Relaxed surfaces of Ti2SiAs3 (P-4m2)

Miller indices refer to the conventional cell with roughly a = 3.6 Å, c = 7.8 Å. A slab's termination, or an adsorbate's site, needn't be the most stable one. Unless it was free, the lattice is the bulk crystal's, which may come from another functional.

A (001) slab (6 As, 2 Si and 4 Ti atoms), relaxed in RPBE:
12
Lattice="3.5643 0 0 0 3.5643 0 0 0 28.7193" pbc="T T F"
As 0 1.782 7.431
Ti 1.782 0 8.362
Si 0 0 10.415
As 1.782 1.782 10.428
Ti 0 1.782 12.461
As 1.782 0 13.46
As 0 1.782 15.259
Ti 1.782 0 16.259
Si 0 0 18.304
As 1.782 1.782 18.291
Ti 0 1.782 20.358
As 1.782 0 21.289

A (001) slab with H added as an adsorbate (24 As, 1 H, 8 Si and 16 Ti atoms), relaxed in RPBE with the first 24 atoms held:
49
Lattice="7.1286 0 0 0 7.1286 0 0 0 28.7193" pbc="T T F"
As 0 1.782 6.181
As 3.564 1.782 6.181
As 0 5.346 6.181
As 3.564 5.346 6.181
Ti 1.782 0 7.112
Ti 5.346 0 7.112
Ti 1.782 3.564 7.112
Ti 5.346 3.564 7.112
Si 0 0 9.165
Si 3.564 0 9.165
As 1.782 1.782 9.178
As 5.346 1.782 9.178
Si 0 3.564 9.165
Si 3.564 3.564 9.165
As 1.782 5.346 9.178
As 5.346 5.346 9.178
Ti 0 1.782 11.211
Ti 3.564 1.782 11.211
Ti 0 5.346 11.211
Ti 3.564 5.346 11.211
As 1.782 0 12.21
As 5.346 0 12.21
As 1.782 3.564 12.21
As 5.346 3.564 12.21
As 3.565 1.785 13.997
As 7.128 1.785 13.997
As 3.565 5.344 13.997
As 7.128 5.344 13.997
Ti 1.782 0 14.992
Ti 5.346 0 15.003
Ti 1.782 3.564 15.009
Ti 5.346 3.564 15.005
Si 3.57 0 17.05
Si 7.123 0 17.05
As 1.782 1.773 17.044
As 5.346 1.785 17.044
As 5.346 5.344 17.044
As 1.782 5.355 17.044
Si 0.004 3.564 17.062
Si 3.56 3.564 17.062
Ti 3.591 1.805 19.112
Ti 7.102 1.805 19.112
Ti 3.591 5.323 19.112
Ti 7.102 5.323 19.112
As 5.346 0 20.043
As 1.782 0 20.102
As 1.782 3.564 20.055
As 5.346 3.564 20.12
H 1.782 0 21.632

A (001) slab with OH added as an adsorbate (24 As, 1 H, 1 O, 8 Si and 16 Ti atoms), relaxed in RPBE with the first 24 atoms held:
50
Lattice="7.1286 0 0 0 7.1286 0 0 0 28.7193" pbc="T T F"
As 0 1.782 6.181
As 3.564 1.782 6.181
As 0 5.346 6.181
As 3.564 5.346 6.181
Ti 1.782 0 7.112
Ti 5.346 0 7.112
Ti 1.782 3.564 7.112
Ti 5.346 3.564 7.112
Si 0 0 9.165
Si 3.564 0 9.165
As 1.782 1.782 9.178
As 5.346 1.782 9.178
Si 0 3.564 9.165
Si 3.564 3.564 9.165
As 1.782 5.346 9.178
As 5.346 5.346 9.178
Ti 0 1.782 11.211
Ti 3.564 1.782 11.211
Ti 0 5.346 11.211
Ti 3.564 5.346 11.211
As 1.782 0 12.21
As 5.346 0 12.21
As 1.782 3.564 12.21
As 5.346 3.564 12.21
As 0 1.784 13.997
As 3.565 1.785 13.998
As 0 5.344 13.997
As 3.565 5.344 13.998
Ti 1.782 0 14.993
Ti 5.347 0 15
Ti 1.782 3.564 15.006
Ti 5.348 3.564 15.004
Si 3.569 0 17.048
Si 7.125 0 17.049
As 1.782 1.775 17.042
As 5.347 1.783 17.041
As 5.347 5.345 17.041
As 1.782 5.354 17.042
Si 0.004 3.564 17.06
Si 3.562 3.564 17.056
Ti 3.593 1.81 19.103
Ti 7.1 1.807 19.109
Ti 3.593 5.319 19.103
Ti 7.1 5.322 19.109
As 1.785 0 20.041
As 1.784 3.564 20.05
As 5.342 0 20.058
As 5.347 3.564 20.127
O 1.688 0 21.889
H 2.598 0 22.239

A (001) slab with OH added as an adsorbate (24 As, 1 H, 1 O, 8 Si and 16 Ti atoms), relaxed in RPBE with the first 24 atoms held:
50
Lattice="7.1286 0 0 0 7.1286 0 0 0 28.7193" pbc="T T F"
As 0 1.782 6.181
As 3.564 1.782 6.181
As 0 5.346 6.181
As 3.564 5.346 6.181
Ti 1.782 0 7.112
Ti 5.346 0 7.112
Ti 1.782 3.564 7.112
Ti 5.346 3.564 7.112
Si 0 0 9.165
Si 3.564 0 9.165
As 1.782 1.782 9.178
As 5.346 1.782 9.178
Si 0 3.564 9.165
Si 3.564 3.564 9.165
As 1.782 5.346 9.178
As 5.346 5.346 9.178
Ti 0 1.782 11.211
Ti 3.564 1.782 11.211
Ti 0 5.346 11.211
Ti 3.564 5.346 11.211
As 1.782 0 12.21
As 5.346 0 12.21
As 1.782 3.564 12.21
As 5.346 3.564 12.21
As 0.003 1.78 13.995
As 3.561 1.78 13.995
As 0.002 5.352 13.998
As 3.562 5.352 13.998
Ti 1.782 3.576 14.995
Ti 5.346 3.565 14.979
Ti 1.782 7.12 15.009
Ti 5.346 7.127 15.006
As 1.782 1.792 17.006
As 5.346 1.785 17.019
Si 0.001 3.562 17.041
Si 3.563 3.562 17.041
As 5.346 5.341 17.013
As 1.782 5.352 17.11
Si 0.004 7.119 17.084
Si 3.56 7.119 17.084
Ti 3.581 1.84 19.087
Ti 7.112 1.84 19.087
Ti 3.68 5.249 19.142
Ti 7.013 5.249 19.142
O 1.782 0.952 19.937
As 5.346 0.026 20.007
As 5.346 3.5 20.131
As 1.782 3.541 20.245
H 1.782 1.136 20.895
As 1.782 5.739 20.993
